Relaxed crystal structures

Li2MgSi (Fm-3m), relaxed in r2SCAN:
{"group": "Fm-3m", "cell": {"a": 6.238}, "sites": [["Mg", "4a", 0, 0, 0], ["Li", "8c", 0.25, 0.25, 0.25], ["Si", "4b", 0.5, 0.5, 0.5]]}

Li2TlSb (Fm-3m), relaxed in r2SCAN:
{"group": "Fm-3m", "cell": {"a": 7.047}, "sites": [["Tl", "4a", 0, 0, 0], ["Li", "8c", 0.25, 0.25, 0.25], ["Sb", "4b", 0.5, 0.5, 0.5]]}

Li2CuSb (F-43m), relaxed in r2SCAN:
{"group": "F-43m", "cell": {"a": 6.297}, "sites": [["Sb", "4a", 0, 0, 0], ["Li", "4b", 0.5, 0.5, 0.5], ["Cu", "4c", 0.25, 0.25, 0.25], ["Li", "4d", 0.75, 0.75, 0.75]]}

NaLi2Sb (F-43m), relaxed in r2SCAN:
{"group": "F-43m", "cell": {"a": 6.964}, "sites": [["Sb", "4a", 0, 0, 0], ["Li", "4b", 0.5, 0.5, 0.5], ["Na", "4c", 0.25, 0.25, 0.25], ["Li", "4d", 0.75, 0.75, 0.75]]}

Li2BaSi (Pmmn), relaxed in r2SCAN:
{"group": "Pmmn", "origin": 2, "cell": {"a": 4.665, "b": 6.732, "c": 6.303}, "sites": [["Si", "2a", 0.25, 0.25, 0.1917], ["Ba", "2b", 0.25, 0.75, 0.4045], ["Li", "4e", 0.25, 0.55, 0.9113]]}

Li2TlAs (R3m), relaxed in r2SCAN:
{"group": "R3m", "cell": {"a": 4.486, "c": 13.871}, "sites": [["As", "3a", 0, 0, 0], ["Tl", "3a", 0, 0, 0.4519], ["Li", "3a", 0, 0, 0.2266], ["Li", "3a", 0, 0, 0.661]]}

NaLi2Sb (I-4m2), relaxed in r2SCAN:
{"group": "I-4m2", "cell": {"a": 4.835, "c": 20.666}, "sites": [["Sb", "2a", 0, 0, 0], ["Li", "2b", 0, 0, 0.5], ["Na", "2c", 0, 0.5, 0.25], ["Li", "2d", 0, 0.5, 0.75], ["Sb", "4e", 0, 0, 0.342], ["Na", "4e", 0, 0, 0.1583], ["Li", "4f", 0, 0.5, 0.0775], ["Li", "4f", 0, 0.5, 0.922]]}

NaLi2Sb (Pmm2), relaxed in r2SCAN:
{"group": "Pmm2", "cell": {"a": 4.802, "b": 4.847, "c": 7.047}, "sites": [["Sb", "1a", 0, 0, 0], ["Li", "1d", 0.5, 0.5, 0.0384], ["Li", "1b", 0, 0.5, 0.2349], ["Li", "1c", 0.5, 0, 0.233], ["Sb", "1d", 0.5, 0.5, 0.4645], ["Na", "1a", 0, 0, 0.4718], ["Na", "1b", 0, 0.5, 0.7413], ["Li", "1c", 0.5, 0, 0.749]]}

NaLi2Sb (R3m), relaxed in r2SCAN:
{"group": "R3m", "cell": {"a": 4.84, "c": 24.123}, "sites": [["Sb", "3a", 0, 0, 0], ["Li", "3a", 0, 0, 0.1186], ["Na", "3a", 0, 0, 0.2488], ["Li", "3a", 0, 0, 0.3742], ["Sb", "3a", 0, 0, 0.4902], ["Li", "3a", 0, 0, 0.6302], ["Li", "3a", 0, 0, 0.7491], ["Na", "3a", 0, 0, 0.8706]]}

NaLi2As (I-4m2), relaxed in r2SCAN:
{"group": "I-4m2", "cell": {"a": 4.541, "c": 19.443}, "sites": [["As", "2a", 0, 0, 0], ["Li", "2b", 0, 0, 0.5], ["Na", "2c", 0, 0.5, 0.25], ["Li", "2d", 0, 0.5, 0.75], ["As", "4e", 0, 0, 0.343], ["Na", "4e", 0, 0, 0.1571], ["Li", "4f", 0, 0.5, 0.0769], ["Li", "4f", 0, 0.5, 0.9222]]}

NaLi2As (Imm2), relaxed in r2SCAN:
{"group": "Imm2", "cell": {"a": 4.55, "b": 4.512, "c": 19.622}, "sites": [["As", "2a", 0, 0, 0], ["Li", "2a", 0, 0, 0.5119], ["Li", "2b", 0, 0.5, 0.0766], ["Li", "2b", 0, 0.5, 0.5784], ["As", "2a", 0, 0, 0.6552], ["Na", "2a", 0, 0, 0.1581], ["Li", "2b", 0, 0.5, 0.239], ["Li", "2b", 0, 0.5, 0.739], ["As", "2a", 0, 0, 0.3177], ["Na", "2a", 0, 0, 0.8196], ["Na", "2b", 0, 0.5, 0.4116], ["Li", "2b", 0, 0.5, 0.9151]]}

NaLi2Sb (Imm2), relaxed in r2SCAN:
{"group": "Imm2", "cell": {"a": 14.52, "b": 4.823, "c": 6.923}, "sites": [["Sb", "2a", 0, 0, 0.985], ["Li", "2a", 0, 0, 0.5559], ["Na", "2b", 0, 0.5, 0.263], ["Li", "2b", 0, 0.5, 0.7541], ["Sb", "4c", 0.3302, 0, 0.0162], ["Na", "4c", 0.3314, 0, 0.4998], ["Li", "4c", 0.168, 0, 0.7556], ["Li", "4c", 0.1617, 0, 0.2635]]}
